Relaxed structures: Pnma Ni2Si(001) on F-43m CuI(100)

6 cells of Ni2Si(001) on 6 of CuI(100), with [1-10] along [001]; the film is strained by +2.8% and −4.1% in the plane and +1.0% along its normal. The learned potential PET-MAD placed the film on the substrate, for up to three pairs of terminations. DFT then relaxed up to 6 Å on each side of the interface, with the rest of the substrate held and the rest of the film rigid, and the same atoms of each slab alone.

The interface (42 Cu, 42 I, 96 Ni and 48 Si atoms), relaxed in r2SCAN+rVV10:
228
Lattice="4.2321 4.2321 0 -12.6964 12.6964 0 0 0 48" pbc="T T F"
I -0.122 2.044 7.082
I -4.354 6.276 7.082
I 0.114 6.283 7.094
I -8.586 10.508 7.082
I -4.118 10.516 7.094
I -8.351 14.748 7.094
Cu 2.108 2.864 7.892
Cu -2.124 7.096 7.892
Cu -6.356 11.328 7.892
Cu 0.019 4.154 8.577
Cu -4.213 8.387 8.577
Cu -0.026 8.394 8.583
Cu -8.445 12.619 8.577
Cu -4.258 12.626 8.583
Cu -8.49 16.858 8.583
I -2.119 4.219 10.182
I 2.112 4.225 10.238
I -6.351 8.451 10.182
I -2.12 8.457 10.238
I -10.583 12.684 10.182
I -6.352 12.689 10.238
Cu -2.116 2.116 11.706
Cu 2.116 2.116 11.706
Cu -6.348 6.348 11.706
Cu -2.116 6.348 11.706
Cu -10.58 10.58 11.706
Cu -6.348 10.58 11.706
I 0 2.116 13.202
I -4.232 6.348 13.202
I 0 6.348 13.202
I -8.464 10.58 13.202
I -4.232 10.58 13.202
I -8.464 14.812 13.202
Cu 0 0 14.699
Cu -4.232 4.232 14.699
Cu 0 4.232 14.699
Cu -8.464 8.464 14.699
Cu -4.232 8.464 14.699
Cu -8.464 12.696 14.699
I -2.116 4.232 16.195
I 2.116 4.232 16.195
I -6.348 8.464 16.195
I -2.116 8.464 16.195
I -10.58 12.696 16.195
I -6.348 12.696 16.195
Cu -2.116 2.116 17.691
Cu 2.116 2.116 17.691
Cu -6.348 6.348 17.691
Cu -2.116 6.348 17.691
Cu -10.58 10.58 17.691
Cu -6.348 10.58 17.691
I 0 2.116 19.188
I -4.232 6.348 19.188
I 0 6.348 19.188
I -8.464 10.58 19.188
I -4.232 10.58 19.188
I -8.464 14.812 19.188
Cu 0 0 20.684
Cu -4.232 4.232 20.684
Cu 0 4.232 20.684
Cu -8.464 8.464 20.684
Cu -4.232 8.464 20.684
Cu -8.464 12.696 20.684
I -10.595 12.718 22.14
I -2.135 4.207 22.165
I 2.085 4.198 22.154
I -6.301 8.472 22.207
I -2.114 8.487 22.221
I -6.33 12.684 22.152
Cu 1.996 6.325 23.646
Cu -6.374 14.823 23.608
Cu 2.003 2.096 23.699
Cu -2.188 6.353 23.669
Cu -6.253 10.598 23.701
Cu -6.216 6.374 23.763
I -8.45 10.618 25.018
I -8.512 14.915 25.025
I -0.172 1.959 25.144
I -0.086 6.07 25.139
I -4.092 10.906 25.239
I -4.149 6.068 25.264
Cu -8.237 12.75 26.419
Cu -0.445 3.95 27.069
Cu -3.431 9.373 27.148
Ni -0.156 6.363 27.639
Ni -3.732 6.932 27.617
Ni -0.661 1.448 27.707
Ni -7.554 7.696 27.7
Ni -10.142 13.48 27.832
Ni -6.286 12.541 27.955
Si -2.391 2.91 28.23
Si -1.765 7.816 28.197
Si -5.426 8.277 28.238
Si -8.761 9.552 28.154
Si 1.204 2.479 28.283
Si -8.009 14.101 28.319
Ni 1.441 4.684 28.639
Ni -2.128 5.204 28.61
Ni -5.763 5.88 28.642
Ni -8.472 11.688 28.648
Ni -5.027 10.548 28.683
Ni -11.987 12.196 28.655
Ni 0.118 8.153 29.425
Ni -0.539 3.327 29.516
Ni -3.454 8.732 29.494
Ni -6.977 9.43 29.464
Ni -6.186 14.601 29.502
Ni -9.662 15.245 29.527
Si 3.304 4.793 29.84
Si -0.277 5.575 29.846
Si -3.837 6.171 29.817
Si -3.179 11.054 29.864
Si -10.147 12.578 29.9
Si -6.638 11.631 29.951
Ni 1.002 1.498 30.531
Ni 1.724 6.42 30.541
Ni -1.864 7.085 30.549
Ni -4.734 12.705 30.499
Ni -5.417 7.734 30.588
Ni -8.129 13.437 30.594
Ni 1.359 3.942 31.125
Ni -2.205 4.629 31.124
Ni -1.518 9.525 31.14
Ni -8.559 10.962 31.148
Ni -5.047 10.212 31.186
Ni -7.823 15.932 31.179
Si -0.628 3.049 31.795
Si 0.057 7.946 31.756
Si -3.483 8.613 31.794
Si -7.031 9.312 31.77
Si -6.289 14.281 31.792
Si -9.801 15.019 31.8
Ni 3.306 5.013 32.144
Ni -0.229 5.686 32.145
Ni -3.767 6.359 32.141
Ni -3.072 11.3 32.152
Ni -6.584 12.025 32.181
Ni -10.098 12.765 32.167
Ni 1.016 2.085 33.039
Ni -2.517 2.786 33.03
Ni -1.807 7.71 33.038
Ni -5.354 8.413 33.049
Ni -8.868 9.124 33.036
Ni -8.157 14.073 33.053
Si 1.428 4.745 33.396
Si -2.099 5.45 33.396
Si -5.626 6.156 33.396
Si -4.92 11.093 33.396
Si -8.447 11.798 33.396
Si -11.974 12.504 33.396
Ni 2.98 3.149 34.057
Ni -0.547 3.854 34.057
Ni -4.074 4.56 34.057
Ni -3.368 9.497 34.057
Ni -6.895 10.203 34.057
Ni -10.422 10.908 34.057
Ni -0.898 1.384 34.663
Ni -0.193 6.321 34.663
Ni -3.72 7.027 34.663
Ni -7.246 7.732 34.663
Ni -6.541 12.67 34.663
Ni -10.068 13.375 34.663
Si 1.076 2.275 35.325
Si -2.451 2.98 35.325
Si -1.746 7.917 35.325
Si -5.272 8.623 35.325
Si -8.799 9.328 35.325
Si -8.094 14.266 35.325
Ni 1.35 4.55 35.689
Ni -2.176 5.255 35.689
Ni -5.703 5.96 35.689
Ni -4.998 10.898 35.689
Ni -8.524 11.603 35.689
Ni -12.051 12.309 35.689
Ni -0.585 3.247 36.56
Ni 0.121 8.184 36.56
Ni -3.406 8.89 36.56
Ni -6.933 9.595 36.56
Ni -6.227 14.533 36.56
Ni -9.754 15.238 36.56
Si 3.23 4.824 36.927
Si -0.296 5.529 36.927
Si -3.823 6.234 36.927
Si -3.118 11.172 36.927
Si -6.645 11.877 36.927
Si -10.171 12.583 36.927
Ni 0.969 1.482 37.59
Ni 1.674 6.42 37.59
Ni -1.852 7.125 37.59
Ni -5.379 7.831 37.59
Ni -4.674 12.768 37.59
Ni -8.2 13.473 37.59
Ni 1.324 3.958 38.13
Ni -2.203 4.663 38.13
Ni -1.497 9.601 38.13
Ni -5.024 10.306 38.13
Ni -8.551 11.012 38.13
Ni -7.845 15.949 38.13
Si -0.644 3.041 38.846
Si 0.061 7.979 38.846
Si -3.466 8.684 38.846
Si -6.992 9.39 38.846
Si -6.287 14.327 38.846
Si -9.814 15.033 38.846
Ni 3.292 5.043 39.231
Ni -0.235 5.748 39.231
Ni -3.762 6.453 39.231
Ni -3.056 11.391 39.231
Ni -6.583 12.096 39.231
Ni -10.11 12.802 39.231
Ni 1.011 2.05 40.083
Ni -2.516 2.755 40.083
Ni -1.81 7.693 40.083
Ni -5.337 8.398 40.083
Ni -8.864 9.104 40.083
Ni -8.159 14.041 40.083
Si 1.428 4.7 40.445
Si -2.098 5.405 40.445
Si -5.625 6.11 40.445
Si -4.92 11.048 40.445
Si -8.447 11.753 40.445
Si -11.973 12.459 40.445
Ni 2.983 3.161 40.935
Ni -0.544 3.866 40.935
Ni -4.071 4.572 40.935
Ni -3.365 9.509 40.935
Ni -6.892 10.215 40.935
Ni -10.419 10.92 40.935

The strained slab of Pnma Ni2Si(001) alone (96 Ni and 48 Si atoms), relaxed in r2SCAN+rVV10:
144
Lattice="4.2321 4.2321 0 -12.6964 12.6964 0 0 0 26.88" pbc="T T F"
Ni -3.676 6.845 6.845
Ni -10.056 13.344 6.831
Ni -0.853 1.281 6.885
Ni -0.192 6.215 6.87
Ni -7.496 7.727 6.94
Ni -6.273 12.539 7.006
Si -8.73 9.554 7.223
Si 1.101 2.192 7.317
Si -2.438 2.829 7.318
Si -1.738 7.781 7.315
Si -5.355 8.267 7.338
Si -8.005 14.078 7.315
Ni 1.382 4.439 7.743
Ni -2.156 5.093 7.741
Ni -5.73 5.834 7.736
Ni -4.988 10.533 7.744
Ni -12.017 12.17 7.715
Ni -8.439 11.675 7.758
Ni -0.58 3.193 8.568
Ni 0.112 8.121 8.561
Ni -3.433 8.743 8.553
Ni -6.939 9.488 8.601
Ni -6.19 14.585 8.571
Ni -9.721 15.163 8.559
Si -10.166 12.579 8.95
Si 3.25 4.702 8.966
Si -0.292 5.421 8.963
Si -3.836 6.12 8.954
Si -3.153 11.001 8.971
Si -6.595 11.674 9.017
Ni -4.686 12.698 9.596
Ni 0.962 1.441 9.661
Ni 1.68 6.351 9.655
Ni -1.855 7.037 9.659
Ni -5.404 7.73 9.685
Ni -8.142 13.424 9.655
Ni 1.33 3.876 10.237
Ni -2.212 4.571 10.238
Ni -1.518 9.497 10.239
Ni -8.54 10.936 10.231
Ni -7.846 15.889 10.233
Ni -5.035 10.203 10.271
Si -0.649 2.971 10.877
Si 0.049 7.891 10.871
Si -3.482 8.572 10.867
Si -7.016 9.292 10.885
Si -6.284 14.266 10.869
Si -9.811 14.95 10.864
Ni -0.238 5.632 11.248
Ni -3.769 6.319 11.248
Ni -3.065 11.27 11.249
Ni -10.103 12.692 11.247
Ni 3.292 4.941 11.252
Ni -6.58 12.005 11.263
Ni 1.013 2.028 12.135
Ni -2.521 2.728 12.134
Ni -1.818 7.665 12.136
Ni -5.344 8.367 12.142
Ni -8.871 9.082 12.127
Ni -8.16 14.022 12.132
Si 1.425 4.695 12.494
Si -2.102 5.4 12.494
Si -5.629 6.106 12.494
Si -4.923 11.043 12.494
Si -8.45 11.748 12.494
Si -11.977 12.454 12.494
Ni 2.977 3.099 13.155
Ni -0.55 3.804 13.155
Ni -4.077 4.51 13.155
Ni -3.372 9.447 13.155
Ni -6.898 10.153 13.155
Ni -10.425 10.858 13.155
Ni -0.901 1.334 13.761
Ni -0.196 6.271 13.761
Ni -3.723 6.977 13.761
Ni -7.249 7.682 13.761
Ni -6.544 12.62 13.761
Ni -10.071 13.325 13.761
Si 1.073 2.225 14.423
Si -2.454 2.93 14.423
Si -1.749 7.867 14.423
Si -5.276 8.573 14.423
Si -8.802 9.278 14.423
Si -8.097 14.216 14.423
Ni 1.347 4.5 14.787
Ni -2.179 5.205 14.787
Ni -5.706 5.91 14.787
Ni -5.001 10.848 14.787
Ni -8.528 11.553 14.787
Ni -12.054 12.259 14.787
Ni -0.588 3.197 15.658
Ni 0.118 8.134 15.658
Ni -3.409 8.84 15.658
Ni -6.936 9.545 15.658
Ni -6.23 14.482 15.658
Ni -9.757 15.188 15.658
Si 3.227 4.774 16.025
Si -0.3 5.479 16.025
Si -3.826 6.184 16.025
Si -3.121 11.122 16.025
Si -6.648 11.827 16.025
Si -10.174 12.533 16.025
Ni 0.966 1.432 16.688
Ni 1.671 6.37 16.688
Ni -1.855 7.075 16.688
Ni -5.382 7.781 16.688
Ni -4.677 12.718 16.688
Ni -8.204 13.424 16.688
Ni 1.321 3.908 17.228
Ni -2.206 4.613 17.228
Ni -1.5 9.551 17.228
Ni -5.027 10.256 17.228
Ni -8.554 10.962 17.228
Ni -7.848 15.899 17.228
Si -0.647 2.991 17.944
Si 0.058 7.929 17.944
Si -3.469 8.634 17.944
Si -6.995 9.34 17.944
Si -6.29 14.277 17.944
Si -9.817 14.983 17.944
Ni 3.289 4.993 18.329
Ni -0.238 5.698 18.329
Ni -3.765 6.403 18.329
Ni -3.059 11.341 18.329
Ni -6.586 12.046 18.329
Ni -10.113 12.752 18.329
Ni 1.008 2 19.181
Ni -2.519 2.705 19.181
Ni -1.813 7.643 19.181
Ni -5.34 8.348 19.181
Ni -8.867 9.053 19.181
Ni -8.162 13.991 19.181
Si 1.425 4.65 19.543
Si -2.102 5.355 19.543
Si -5.628 6.06 19.543
Si -4.923 10.998 19.543
Si -8.45 11.703 19.543
Si -11.977 12.409 19.543
Ni 2.98 3.111 20.033
Ni -0.547 3.816 20.033
Ni -4.074 4.522 20.033
Ni -3.368 9.459 20.033
Ni -6.895 10.165 20.033
Ni -10.422 10.87 20.033

The interface (42 Cu, 42 I, 96 Ni and 48 Si atoms), relaxed in r2SCAN+rVV10:
228
Lattice="4.2321 4.2321 0 -12.6964 12.6964 0 0 0 48" pbc="T T F"
I -0.122 2.044 7.133
I -4.354 6.276 7.133
I 0.114 6.283 7.145
I -8.586 10.508 7.133
I -4.118 10.516 7.145
I -8.351 14.748 7.145
Cu 2.108 2.864 7.943
Cu -2.124 7.096 7.943
Cu -6.356 11.328 7.943
Cu 0.019 4.154 8.627
Cu -4.213 8.387 8.627
Cu -0.026 8.394 8.634
Cu -8.445 12.619 8.627
Cu -4.258 12.626 8.634
Cu -8.49 16.858 8.634
I -2.119 4.219 10.233
I -6.351 8.451 10.233
I -10.583 12.684 10.233
I 2.112 4.225 10.289
I -2.12 8.457 10.289
I -6.352 12.689 10.289
Cu -2.116 2.116 11.757
Cu 2.116 2.116 11.757
Cu -6.348 6.348 11.757
Cu -2.116 6.348 11.757
Cu -10.58 10.58 11.757
Cu -6.348 10.58 11.757
I 0 2.116 13.253
I -4.232 6.348 13.253
I 0 6.348 13.253
I -8.464 10.58 13.253
I -4.232 10.58 13.253
I -8.464 14.812 13.253
Cu 0 0 14.75
Cu -4.232 4.232 14.75
Cu 0 4.232 14.75
Cu -8.464 8.464 14.75
Cu -4.232 8.464 14.75
Cu -8.464 12.696 14.75
I -2.116 4.232 16.246
I 2.116 4.232 16.246
I -6.348 8.464 16.246
I -2.116 8.464 16.246
I -10.58 12.696 16.246
I -6.348 12.696 16.246
Cu -2.116 2.116 17.742
Cu 2.116 2.116 17.742
Cu -6.348 6.348 17.742
Cu -2.116 6.348 17.742
Cu -10.58 10.58 17.742
Cu -6.348 10.58 17.742
I 0 2.116 19.238
I -4.232 6.348 19.238
I 0 6.348 19.238
I -8.464 10.58 19.238
I -4.232 10.58 19.238
I -8.464 14.812 19.238
Cu 0 0 20.735
Cu -4.232 4.232 20.735
Cu 0 4.232 20.735
Cu -8.464 8.464 20.735
Cu -4.232 8.464 20.735
Cu -8.464 12.696 20.735
I -6.311 8.423 22.163
I -2.084 8.473 22.24
I -10.609 12.671 22.223
I -6.359 12.763 22.158
I -2.114 4.21 22.279
I 2.101 4.245 22.25
Cu -6.257 10.598 23.522
Cu -6.272 6.355 23.727
Cu -2.156 6.366 23.727
Cu -10.499 14.825 23.701
Cu -6.52 14.81 23.795
Cu -2.121 2.17 23.915
I -8.417 10.426 24.882
I -4.21 10.794 25.056
I 0.041 1.706 25.199
I -0.032 6.195 25.265
I -4.168 6.515 25.305
I -8.569 14.526 25.337
Cu -1.757 3.053 26.625
Cu -4.452 8.839 26.683
Cu -7.756 11.585 27.02
Ni -0.181 1.425 27.824
Ni 0.477 6.343 27.821
Ni -9.325 13.476 27.81
Ni -3.1 6.949 27.85
Ni -6.52 7.792 27.949
Ni -5.766 12.668 27.964
Si -6.034 10.317 28.104
Si 0.207 4.067 28.193
Si -3.273 4.66 28.151
Si -2.614 9.704 28.182
Si -9.694 11.146 28.2
Si -8.952 16.097 28.185
Ni 1.801 2.499 28.898
Ni -1.059 8.118 28.873
Ni -8.082 9.578 28.937
Ni -7.381 14.493 28.905
Ni -1.725 3.16 28.96
Ni -4.539 8.78 29.019
Ni 2.125 4.909 29.289
Ni -1.415 5.625 29.33
Ni -11.257 12.685 29.255
Ni -4.949 6.29 29.355
Ni -4.186 11.261 29.367
Ni -7.745 12.04 29.416
Si -0.121 1.603 30.076
Si 0.56 6.543 30.071
Si -2.957 7.237 30.08
Si -5.752 12.92 30.141
Si -9.315 13.64 30.065
Si -6.476 7.96 30.153
Ni 0.177 3.921 30.498
Ni -3.353 4.615 30.48
Ni -2.644 9.534 30.511
Ni -6.159 10.282 30.467
Ni -9.704 10.997 30.503
Ni -8.984 15.941 30.495
Ni 1.751 1.915 31.341
Ni -1.784 2.586 31.339
Ni -1.079 7.538 31.332
Ni -7.431 13.898 31.343
Ni -4.589 8.211 31.376
Ni -8.112 8.968 31.361
Si 2.045 4.196 31.691
Si -1.489 4.86 31.702
Si -5.006 5.577 31.706
Si -4.305 10.494 31.707
Si -7.824 11.235 31.698
Si -11.358 11.946 31.698
Ni -0.212 0.835 32.359
Ni 0.475 5.769 32.356
Ni -3.026 6.452 32.364
Ni -6.572 7.162 32.381
Ni -5.848 12.107 32.369
Ni -9.391 12.829 32.36
Ni 0.133 3.3 32.987
Ni -3.394 3.998 32.984
Ni -2.683 8.931 32.997
Ni -6.212 9.646 32.982
Ni -9.741 10.352 32.985
Ni -9.035 15.293 32.987
Si 1.687 1.7 33.635
Si -1.84 2.405 33.635
Si -1.134 7.342 33.635
Si -4.661 8.048 33.635
Si -8.188 8.753 33.635
Si -7.483 13.691 33.635
Ni 2.118 4.363 33.999
Ni -1.409 5.069 33.999
Ni -4.936 5.774 33.999
Ni -4.23 10.711 33.999
Ni -7.757 11.417 33.999
Ni -11.284 12.122 33.999
Ni -0.171 1.437 34.875
Ni 0.534 6.375 34.875
Ni -2.992 7.08 34.875
Ni -6.519 7.786 34.875
Ni -5.814 12.723 34.875
Ni -9.341 13.428 34.875
Si 0.26 4.101 35.24
Si -3.266 4.806 35.24
Si -2.561 9.744 35.24
Si -6.088 10.449 35.24
Si -9.615 11.154 35.24
Si -8.909 16.092 35.24
Ni 1.812 2.505 35.901
Ni -1.714 3.21 35.901
Ni -1.009 8.148 35.901
Ni -4.536 8.853 35.901
Ni -8.063 9.559 35.901
Ni -7.357 14.496 35.901
Ni 2.169 4.981 36.461
Ni -1.358 5.686 36.461
Ni -4.884 6.392 36.461
Ni -4.179 11.329 36.461
Ni -7.706 12.035 36.461
Ni -11.233 12.74 36.461
Si -0.097 1.608 37.191
Si 0.609 6.545 37.191
Si -2.918 7.251 37.191
Si -6.445 7.956 37.191
Si -5.739 12.894 37.191
Si -9.266 13.599 37.191
Ni 0.202 3.915 37.506
Ni -3.325 4.62 37.506
Ni -2.62 9.558 37.506
Ni -6.147 10.263 37.506
Ni -9.673 10.969 37.506
Ni -8.968 15.906 37.506
Ni 1.781 1.902 38.379
Ni -1.745 2.607 38.379
Ni -1.04 7.545 38.379
Ni -4.567 8.25 38.379
Ni -8.093 8.956 38.379
Ni -7.388 13.893 38.379
Si 2.093 4.244 38.709
Si -1.434 4.95 38.709
Si -4.961 5.655 38.709
Si -4.255 10.592 38.709
Si -7.782 11.298 38.709
Si -11.309 12.003 38.709
Ni -0.166 0.885 39.57
Ni 0.539 5.823 39.57
Ni -2.988 6.528 39.57
Ni -6.514 7.234 39.57
Ni -5.809 12.171 39.57
Ni -9.336 12.877 39.57
Ni 0.173 3.318 39.932
Ni -3.354 4.023 39.932
Ni -2.648 8.96 39.932
Ni -6.175 9.666 39.932
Ni -9.702 10.371 39.932
Ni -8.996 15.309 39.932
Si 1.742 1.742 40.699
Si -1.785 2.447 40.699
Si -1.079 7.385 40.699
Si -4.606 8.09 40.699
Si -8.133 8.796 40.699
Si -7.428 13.733 40.699
Ni 2.15 4.345 40.896
Ni -1.377 5.05 40.896
Ni -4.904 5.755 40.896
Ni -4.198 10.693 40.896
Ni -7.725 11.398 40.896
Ni -11.252 12.104 40.896

The strained slab of Pnma Ni2Si(001) alone (96 Ni and 48 Si atoms), relaxed in r2SCAN+rVV10:
144
Lattice="4.2321 4.2321 0 -12.6964 12.6964 0 0 0 26.88" pbc="T T F"
Ni -0.171 1.39 6.961
Ni 0.535 6.328 6.961
Ni -2.992 7.033 6.961
Ni -6.519 7.739 6.961
Ni -5.813 12.676 6.961
Ni -9.34 13.381 6.961
Si 0.246 4.013 7.17
Si -3.281 4.718 7.17
Si -2.576 9.656 7.17
Si -6.103 10.361 7.17
Si -9.629 11.066 7.17
Si -8.924 16.004 7.17
Ni 1.811 2.431 7.899
Ni -1.716 3.137 7.899
Ni -1.011 8.074 7.899
Ni -4.538 8.78 7.899
Ni -8.064 9.485 7.899
Ni -7.359 14.422 7.899
Ni 2.146 4.864 8.294
Ni -1.38 5.569 8.294
Ni -4.907 6.274 8.294
Ni -4.202 11.212 8.294
Ni -7.728 11.917 8.294
Ni -11.255 12.623 8.294
Si -0.117 1.561 9.144
Si 0.589 6.498 9.144
Si -2.938 7.204 9.144
Si -6.465 7.909 9.144
Si -5.76 12.847 9.144
Si -9.286 13.552 9.144
Ni 0.197 3.895 9.495
Ni -3.33 4.601 9.495
Ni -2.625 9.538 9.495
Ni -6.152 10.244 9.495
Ni -9.678 10.949 9.495
Ni -8.973 15.886 9.495
Ni 1.767 1.881 10.349
Ni -1.76 2.586 10.349
Ni -1.054 7.524 10.349
Ni -4.581 8.229 10.349
Ni -8.108 8.934 10.349
Ni -7.403 13.872 10.349
Si 2.065 4.158 10.702
Si -1.462 4.864 10.702
Si -4.989 5.569 10.702
Si -4.283 10.506 10.702
Si -7.81 11.212 10.702
Si -11.337 11.917 10.702
Ni -0.196 0.804 11.379
Ni 0.509 5.741 11.379
Ni -3.018 6.447 11.379
Ni -6.544 7.152 11.379
Ni -5.839 12.09 11.379
Ni -9.366 12.795 11.379
Ni 0.154 3.277 11.989
Ni -3.373 3.982 11.989
Ni -2.667 8.92 11.989
Ni -6.194 9.625 11.989
Ni -9.721 10.331 11.989
Ni -9.015 15.268 11.989
Si -1.819 2.386 12.641
Si -1.114 7.324 12.641
Si -4.641 8.029 12.641
Si -8.168 8.735 12.641
Si -7.462 13.672 12.641
Si -10.989 14.377 12.641
Ni 2.138 4.345 13.005
Ni -1.388 5.05 13.005
Ni -4.915 5.755 13.005
Ni -4.21 10.693 13.005
Ni -7.737 11.398 13.005
Ni -11.263 12.104 13.005
Ni -0.151 1.419 13.881
Ni 0.555 6.356 13.881
Ni -2.972 7.062 13.881
Ni -6.499 7.767 13.881
Ni -5.793 12.704 13.881
Ni -9.32 13.41 13.881
Si 0.281 4.082 14.246
Si -3.246 4.788 14.246
Si -2.541 9.725 14.246
Si -6.067 10.431 14.246
Si -9.594 11.136 14.246
Si -8.889 16.073 14.246
Ni 1.833 2.487 14.907
Ni -1.694 3.192 14.907
Ni -0.989 8.129 14.907
Ni -4.516 8.835 14.907
Ni -8.042 9.54 14.907
Ni -7.337 14.478 14.907
Ni 2.19 4.963 15.467
Ni -1.337 5.668 15.467
Ni -4.864 6.373 15.467
Ni -4.159 11.311 15.467
Ni -7.685 12.016 15.467
Ni -11.212 12.722 15.467
Si -0.076 1.589 16.198
Si 0.629 6.527 16.198
Si -2.898 7.232 16.198
Si -6.424 7.938 16.198
Si -5.719 12.875 16.198
Si -9.246 13.58 16.198
Ni 0.222 3.897 16.512
Ni -3.305 4.602 16.512
Ni -2.599 9.539 16.512
Ni -6.126 10.245 16.512
Ni -9.653 10.95 16.512
Ni -8.948 15.887 16.512
Ni 1.802 1.884 17.386
Ni -1.725 2.589 17.386
Ni -1.02 7.526 17.386
Ni -4.546 8.232 17.386
Ni -8.073 8.937 17.386
Ni -7.368 13.875 17.386
Si 2.113 4.226 17.715
Si -1.414 4.931 17.715
Si -4.94 5.636 17.715
Si -4.235 10.574 17.715
Si -7.762 11.279 17.715
Si -11.289 11.985 17.715
Ni -0.146 0.867 18.577
Ni 0.559 5.804 18.577
Ni -2.967 6.51 18.577
Ni -6.494 7.215 18.577
Ni -5.789 12.153 18.577
Ni -9.315 12.858 18.577
Ni 0.194 3.299 18.939
Ni -3.333 4.005 18.939
Ni -2.628 8.942 18.939
Ni -6.155 9.647 18.939
Ni -9.681 10.353 18.939
Ni -8.976 15.29 18.939
Si -1.764 2.429 19.705
Si -1.059 7.367 19.705
Si -4.586 8.072 19.705
Si -8.113 8.777 19.705
Si -7.407 13.715 19.705
Si -10.934 14.42 19.705
Ni 2.17 4.326 19.902
Ni -1.356 5.032 19.902
Ni -4.883 5.737 19.902
Ni -4.178 10.674 19.902
Ni -7.705 11.38 19.902
Ni -11.231 12.085 19.902
